Relaxed surfaces of Te14Be13Sn (P3m1)

Miller indices refer to the conventional cell with roughly a = 4.0 Å, c = 46.7 Å. A slab's termination, or an adsorbate's site, needn't be the most stable one. Unless it was free, the lattice is the bulk crystal's, which may come from another functional.

A (11-21) slab (78 Be, 6 Sn and 84 Te atoms), relaxed in r2SCAN+rVV10 with the first 61 atoms held:
168
Lattice="6.9415 0 0 3.4708 46.7067 0 0 0 26.1799" pbc="T T F"
Te 3.471 38.687 10.891
Be 3.471 41.127 10.996
Te 5.785 41.971 11.032
Sn 8.098 44.58 11.144
Te 3.471 46.373 11.221
Be 6.942 2.11 11.326
Te 2.314 2.898 11.36
Be 2.314 5.345 11.465
Te 4.628 6.147 11.499
Be 4.628 8.591 11.604
Te 6.942 9.393 11.639
Be 6.942 11.837 11.744
Te 2.314 12.638 11.778
Be 2.314 15.082 11.883
Te 4.628 15.883 11.917
Be 4.628 18.327 12.022
Te 6.942 19.129 12.057
Be 6.942 21.573 12.162
Te 2.314 22.374 12.196
Be 2.314 24.818 12.301
Te 4.628 25.62 12.335
Be 4.628 28.064 12.44
Te 6.942 28.865 12.475
Be 6.942 31.309 12.58
Te 9.255 32.11 12.614
Be 9.255 34.554 12.719
Te 4.628 35.356 12.754
Be 4.628 37.8 12.859
Te 6.942 38.601 12.893
Be 6.942 41.041 12.998
Te 9.255 41.885 13.034
Sn 4.628 44.494 13.146
Te 6.942 46.287 13.223
Be 3.471 2.024 13.328
Te 5.785 2.812 13.362
Be 5.785 5.259 13.467
Te 1.157 6.061 13.501
Be 1.157 8.505 13.606
Te 3.471 9.307 13.641
Be 3.471 11.751 13.746
Te 5.785 12.552 13.78
Be 5.785 14.996 13.885
Te 8.098 15.797 13.919
Be 8.098 18.241 14.024
Te 3.471 19.043 14.059
Be 3.471 21.487 14.164
Te 5.785 22.288 14.198
Be 5.785 24.732 14.303
Te 8.098 25.534 14.337
Be 8.098 27.978 14.442
Te 3.471 28.779 14.477
Be 3.471 31.223 14.582
Te 5.785 32.024 14.616
Be 5.785 34.469 14.721
Te 8.098 35.27 14.756
Be 8.098 37.715 14.861
Te 3.471 38.515 14.895
Be 3.471 40.955 15
Te 5.785 41.799 15.036
Sn 8.098 44.408 15.148
Te 3.471 46.201 15.225
Te 3.536 46.491 6.72
Sn 8.183 44.704 7.093
Te 2.365 2.977 7.219
Te 4.68 6.243 7.369
Te 6.998 9.504 7.508
Te 2.375 12.756 7.648
Be 0.283 1.939 7.751
Te 4.692 16.004 7.788
Be 2.603 5.244 7.941
Te 7.007 19.252 7.927
Be 4.925 8.501 8.085
Te 2.381 22.499 8.067
Be 7.243 11.756 8.225
Te 4.696 25.745 8.206
Te 7.01 28.992 8.345
Be 2.618 15.005 8.365
Be 4.934 18.253 8.505
Te 9.325 32.24 8.485
Be 7.249 21.501 8.644
Te 4.706 35.475 8.616
Te 7.047 38.721 8.736
Be 2.622 24.747 8.784
Te 9.207 42.194 8.841
Be 4.937 27.994 8.923
Sn 4.587 44.864 8.961
Be 7.251 31.24 9.062
Te 7.021 46.441 9.084
Be 2.626 34.488 9.201
Be 3.454 2.217 9.273
Te 5.778 2.958 9.348
Be 4.968 37.722 9.321
Be 5.76 5.428 9.418
Be 7.214 40.979 9.434
Te 1.129 6.233 9.51
Be 1.128 8.684 9.559
Te 3.443 9.484 9.653
Be 3.444 11.932 9.699
Te 5.759 12.733 9.794
Be 5.759 15.179 9.839
Te 8.074 15.981 9.935
Be 8.074 18.426 9.979
Te 3.447 19.227 10.074
Be 3.447 21.673 10.118
Te 5.762 22.474 10.214
Be 5.761 24.919 10.258
Te 8.076 25.72 10.353
Be 8.076 28.165 10.398
Te 3.449 28.966 10.492
Be 3.448 31.411 10.538
Te 5.764 32.211 10.632
Be 5.763 34.654 10.68
Te 8.078 35.459 10.77
Be 8.084 37.904 10.815
Be 6.906 1.894 15.332
Te 2.312 2.636 15.379
Be 2.294 5.105 15.517
Te 4.595 5.953 15.487
Te 6.911 9.214 15.626
Be 4.596 8.398 15.651
Be 6.913 11.658 15.791
Te 2.286 12.469 15.764
Be 2.287 14.911 15.93
Te 4.602 15.72 15.903
Te 6.917 18.968 16.042
Be 4.602 18.161 16.069
Be 6.917 21.409 16.209
Te 2.29 22.215 16.181
Be 2.29 24.655 16.348
Te 4.604 25.462 16.32
Be 4.604 27.901 16.488
Te 6.918 28.707 16.459
Be 6.918 31.147 16.628
Te 9.233 31.951 16.598
Te 4.606 35.195 16.735
Be 3.795 1.385 16.841
Be 9.233 34.391 16.767
Be 4.611 37.636 16.908
Te 6.923 38.44 16.875
Be 6.071 4.799 16.954
Be 6.945 40.883 17.045
Te 9.229 41.745 16.996
Be 1.451 8.08 17.098
Be 3.768 11.351 17.242
Be 6.086 14.608 17.382
Sn 4.833 44.028 17.406
Te 5.838 2.488 17.458
Be 1.461 17.86 17.522
Te 1.203 5.772 17.609
Te 7.201 45.832 17.623
Be 3.777 21.11 17.662
Te 3.521 9.046 17.759
Be 6.092 24.357 17.801
Te 5.841 12.305 17.901
Be 8.406 27.603 17.94
Te 1.218 15.558 18.042
Be 3.779 30.849 18.079
Te 3.535 18.807 18.183
Be 6.094 34.093 18.216
Te 5.85 22.055 18.322
Be 8.416 37.335 18.349
Be 3.789 40.568 18.423
Te 8.164 25.302 18.462
Te 3.537 28.547 18.601
Te 5.851 31.791 18.74
Te 8.166 35.033 18.878
Te 3.542 38.278 19.013
Te 5.8 41.674 19.028

A (11-22) slab (78 Be, 6 Sn and 84 Te atoms), relaxed in r2SCAN+rVV10 with the first 75 atoms held:
168
Lattice="6.9415 0 0 0 46.8354 0 0 0 28.032" pbc="T T F"
Be 2.314 24.407 11.444
Be 3.471 1.59 11.496
Te 4.628 25.206 11.513
Te 5.785 2.376 11.563
Be 4.628 27.644 11.722
Be 5.785 4.816 11.773
Te 1.157 5.616 11.842
Te 0 28.443 11.791
Be 0 30.88 12
Be 1.157 8.053 12.051
Te 3.471 8.852 12.12
Te 2.314 31.679 12.069
Be 3.471 11.29 12.329
Be 2.314 34.117 12.278
Te 4.628 34.916 12.347
Te 5.785 12.089 12.398
Be 5.785 14.526 12.607
Be 4.628 37.354 12.556
Te 0 38.152 12.625
Te 1.157 15.325 12.676
Be 0 40.586 12.834
Be 1.157 17.763 12.885
Te 2.314 41.427 12.906
Te 3.471 18.562 12.953
Sn 4.628 44.029 13.129
Be 3.471 20.999 13.163
Te 5.785 21.798 13.231
Te 0 45.817 13.283
Be 5.785 24.236 13.441
Be 0 1.419 13.492
Te 1.157 25.035 13.509
Te 2.314 2.205 13.56
Be 1.157 27.472 13.719
Be 2.314 4.645 13.769
Te 4.628 5.444 13.838
Te 3.471 28.271 13.787
Be 4.628 7.882 14.047
Be 3.471 30.709 13.997
Te 0 8.681 14.116
Te 5.785 31.508 14.065
Be 0 11.118 14.325
Be 5.785 33.945 14.275
Te 1.157 34.744 14.343
Te 2.314 11.917 14.394
Be 2.314 14.355 14.603
Be 1.157 37.182 14.553
Te 3.471 37.981 14.621
Te 4.628 15.154 14.672
Be 3.471 40.414 14.83
Be 4.628 17.591 14.881
Te 0 18.39 14.95
Te 5.785 41.256 14.903
Sn 1.157 43.857 15.126
Be 0 20.828 15.159
Te 2.314 21.627 15.228
Te 3.471 45.645 15.28
Be 2.314 24.064 15.437
Be 3.471 1.247 15.489
Te 4.628 24.863 15.506
Te 5.785 2.033 15.556
Be 4.628 27.301 15.715
Be 5.785 4.473 15.766
Te 1.157 5.273 15.835
Te 0 28.1 15.784
Be 1.157 7.71 16.044
Be 0 30.537 15.993
Te 3.471 8.509 16.113
Te 2.314 31.336 16.062
Be 3.471 10.947 16.322
Be 2.314 33.774 16.271
Te 4.628 34.573 16.34
Te 5.785 11.746 16.391
Be 4.628 37.011 16.549
Be 5.785 14.183 16.6
Te 0 37.809 16.618
Te 3.517 46.716 6.554
Sn 1.459 44.804 7.137
Te 5.879 2.782 7.414
Te 1.253 5.957 7.722
Be 3.765 1.814 7.864
Te 3.557 9.175 8.001
Be 6.116 4.974 8.26
Te 5.864 12.402 8.279
Be 1.486 8.167 8.54
Te 1.231 15.633 8.556
Sn 4.247 44.721 8.677
Be 3.791 11.389 8.815
Te 3.542 18.865 8.833
Be 6.1 14.617 9.092
Te 5.863 22.09 9.106
Te 6.855 46.207 9.082
Be 6.898 1.833 9.42
Be 1.47 17.849 9.369
Te 1.26 25.313 9.403
Te 2.299 2.562 9.574
Be 3.787 21.081 9.646
Be 2.294 5.017 9.734
Te 3.573 28.551 9.681
Te 4.61 5.818 9.875
Be 6.121 24.305 9.912
Be 4.61 8.257 10.018
Te 5.888 31.79 9.959
Te 6.926 9.047 10.147
Be 1.497 27.535 10.195
Te 1.263 35.031 10.237
Be 6.924 11.488 10.294
Te 2.297 12.28 10.423
Be 3.811 30.773 10.473
Te 3.584 38.275 10.508
Be 2.294 14.721 10.571
Te 4.609 15.513 10.7
Be 4.606 17.954 10.849
Be 6.126 34.012 10.751
Te 5.811 41.69 10.871
Te 6.921 18.746 10.979
Be 1.504 37.254 11.028
Sn 1.055 44.217 10.985
Be 6.921 21.187 11.128
Te 3.448 45.996 11.142
Te 2.297 21.975 11.26
Be 3.801 40.494 11.318
Te 1.146 14.998 16.647
Be 0.017 40.294 16.816
Te 2.333 41.205 16.82
Be 1.137 17.431 16.92
Te 3.451 18.237 16.928
Be 0.321 0.735 16.966
Be 3.45 20.668 17.199
Te 5.765 21.474 17.206
Be 2.634 4.072 17.253
Be 4.96 7.326 17.53
Be 5.766 23.906 17.477
Te 1.139 24.712 17.485
Te 2.388 1.741 17.639
Te 0.167 45.273 17.608
Be 0.335 10.572 17.808
Be 1.14 27.145 17.756
Te 3.455 27.952 17.763
Sn 4.44 44.044 17.789
Te 4.716 4.999 17.924
Be 3.458 30.387 18.035
Te 5.771 31.196 18.043
Be 2.638 13.823 18.07
Te 0.096 8.247 18.206
Be 5.773 33.634 18.314
Te 1.143 34.447 18.321
Be 4.943 17.065 18.352
Te 2.409 11.498 18.48
Be 0.312 20.308 18.637
Be 1.142 36.892 18.589
Te 3.437 37.729 18.564
Te 4.714 14.739 18.753
Be 3.457 40.197 18.806
Te 5.734 41.115 18.757
Be 2.628 23.548 18.916
Te 0.071 17.985 19.058
Be 4.945 26.789 19.194
Te 2.385 21.224 19.338
Be 0.321 30.033 19.472
Te 4.701 24.464 19.615
Be 2.635 33.284 19.746
Te 0.076 27.707 19.893
Be 4.921 36.562 19.987
Te 2.394 30.954 20.169
Be 0.3 39.849 20.157
Te 4.699 34.227 20.433
Te 0.028 37.528 20.671
Te 2.264 40.939 20.728
